Relaxed crystal structures

KH (Fm-3m), relaxed in PBE:
{"group": "Fm-3m", "cell": {"a": 5.697}, "sites": [["K", "4a", 0, 0, 0], ["H", "4b", 0.5, 0.5, 0.5]]}

K2MgH4 (I4/mmm), relaxed in PBE:
{"group": "I4/mmm", "cell": {"a": 4.044, "c": 13.614}, "sites": [["K", "4e", 0, 0, 0.3563], ["Mg", "2a", 0, 0, 0], ["H", "4c", 0, 0.5, 0], ["H", "4e", 0, 0, 0.1476]]}

K3AlH6 (P21/c), relaxed in PBE:
{"group": "P2_1/n", "cell": {"a": 6.062, "b": 6.032, "c": 8.562, "beta": 89}, "sites": [["Al", "2a", 0, 0, 0], ["K", "2d", 0, 0, 0.5], ["K", "4e", 0.9929, 0.4753, 0.2467], ["H", "4e", 0.0648, 0.016, 0.2022], ["H", "4e", 0.2711, 0.321, 0.5344], ["H", "4e", 0.1723, 0.2346, 0.9623]]}

K2BeH4 (P-3m1), relaxed in PBE:
{"group": "P-3m1", "cell": {"a": 5.522, "c": 8.574}, "sites": [["K", "1a", 0, 0, 0], ["K", "1b", 0, 0, 0.5], ["K", "2d", "1/3", "2/3", 0.7388], ["Be", "2d", "1/3", "2/3", 0.2734], ["H", "2d", "1/3", "2/3", 0.4423], ["H", "6i", 0.1889, 0.8111, 0.2198]]}

K2(BH4)H (R3m), relaxed in PBE:
{"group": "R3m", "cell": {"a": 4.479, "c": 21.485}, "sites": [["K", "3a", 0, 0, 0.268], ["K", "3a", 0, 0, 0.7481], ["B", "3a", 0, 0, 0.5088], ["H", "3a", 0, 0, 0.0081], ["H", "3a", 0, 0, 0.5661], ["H", "9b", 0.8508, 0.1492, 0.4902]]}

K3(BH4)H2 (P3m1), relaxed in PBE:
{"group": "P3m1", "cell": {"a": 4.359, "c": 10.432}, "sites": [["K", "1a", 0, 0, 0], ["K", "1b", "1/3", "2/3", 0.3056], ["K", "1c", "2/3", "1/3", 0.6985], ["B", "1a", 0, 0, 0.5026], ["H", "1c", "2/3", "1/3", 0.1531], ["H", "1b", "1/3", "2/3", 0.8505], ["H", "1a", 0, 0, 0.6207], ["H", "3d", 0.8467, 0.1533, 0.4648]]}

KH3 (Cmcm), relaxed in PBE:
{"group": "Cmcm", "cell": {"a": 5.208, "b": 7.897, "c": 5.718}, "sites": [["K", "4c", 0, 0.3326, 0.25], ["H", "4c", 0, 0.6913, 0.25], ["H", "8f", 0, 0.9616, 0.0404]]}

K3Be2H7 (C2), relaxed in PBE:
{"group": "C2", "cell": {"a": 9.504, "b": 5.888, "c": 6.893, "beta": 112.73}, "sites": [["K", "2a", 0, 0, 0], ["K", "4c", 0.7378, -0.0062, 0.2916], ["Be", "4c", 0.3986, 0.9953, 0.3041], ["H", "2b", 0.5, 0.1144, 0.5], ["H", "4c", 0.2545, 0.9597, 0.3232], ["H", "4c", 0.3809, 0.1641, 0.1423], ["H", "4c", 0.4639, 0.7893, 0.2641]]}

K2(NH3)H2 (P3m1), relaxed in PBE:
{"group": "P3m1", "cell": {"a": 5.159, "c": 5.534}, "sites": [["K", "1b", "1/3", "2/3", 0.25], ["K", "1c", "2/3", "1/3", 0.8043], ["N", "1a", 0, 0, -0.2188], ["H", "1c", "2/3", "1/3", 0.2941], ["H", "1b", "1/3", "2/3", 0.7345], ["H", "3d", 0.1079, 0.8921, 0.7138]]}

K2(NH3)H2 (Cm), relaxed in PBE:
{"group": "Cm", "cell": {"a": 5.665, "b": 15.824, "c": 3.941, "beta": 133.75}, "sites": [["K", "4b", 0, 0.1584, 0], ["N", "2a", 0.3638, 0, 0.5509], ["H", "2a", 0.5043, 0, 0.4753], ["H", "4b", 0.0082, 0.3364, 0.0192], ["H", "4b", 0.4369, 0.0525, 0.7625]]}

K2(NH3)H2 (Amm2), relaxed in PBE:
{"group": "Amm2", "cell": {"a": 5.567, "b": 17.818, "c": 5.478}, "sites": [["K", "2a", 0, 0, 0], ["K", "2b", 0.5, 0, 0.4962], ["K", "4e", 0.5, 0.1703, -0.0146], ["N", "4d", 0, 0.1424, 0.3021], ["H", "2a", 0, 0, 0.5216], ["H", "2b", 0.5, 0, -0.0043], ["H", "4e", 0.5, 0.1769, 0.4901], ["H", "4d", 0, 0.0918, 0.3981], ["H", "8f", 0.149, 0.1695, 0.3731]]}

K2(NH3)H2 (P-1), relaxed in PBE:
{"group": "P-1", "cell": {"a": 7.391, "b": 7.071, "c": 5.718, "alpha": 68.02, "beta": 68.82, "gamma": 76.75}, "sites": [["K", "2i", 0.4287, 0.8073, 0.8861], ["K", "2i", 0.2125, 0.4461, 0.6626], ["N", "2i", 0.1464, 0.0838, 0.1635], ["H", "2i", 0.4172, 0.7923, 0.4188], ["H", "2i", 0.208, 0.4723, 0.1646], ["H", "2i", 0.2193, 0.9721, 0.2885], ["H", "2i", 0.1483, 0.2204, 0.1921], ["H", "2i", 1.0038, 1.0539, 0.2408]]}
